Relaxed structures: MgS/GaAs on Ge(110)

Each layer is strained to the substrate's lattice, and an alloy is one quasirandom cell.

A superlattice of the two layers (As8Ga8Mg8S8), relaxed in r2SCAN:
32
Lattice="3.9952 0 0 0 5.65 0 0 0 31.9355" pbc="T T T"
S 1.998 4.108 0.99
Mg 0 5.534 1.028
S 0 1.267 3.038
Mg 1.998 2.665 2.984
S 1.998 4.091 4.974
Mg 0 5.499 5.014
S 0 1.274 6.995
Mg 1.998 2.682 6.97
S 1.998 4.099 8.959
Mg 0 5.507 8.983
Mg 1.998 2.674 10.94
S 0 1.267 10.98
S 1.998 4.093 12.915
Mg 0 5.489 12.968
Mg 1.998 2.709 14.923
S 0 1.284 14.96
As 1.998 4.337 16.919
Ga 0 0.061 17.017
As 0 1.581 18.93
Ga 1.998 2.999 18.948
Ga 0 0.157 20.93
As 1.998 4.394 20.955
As 0 1.569 22.932
Ga 1.998 2.981 22.951
Ga 0 0.156 24.93
As 1.998 4.393 24.952
As 0 1.569 26.928
Ga 1.998 2.982 26.957
Ga 0 0.175 28.934
As 1.998 4.407 28.955
Ga 1.998 2.886 30.867
As 0 1.512 30.965
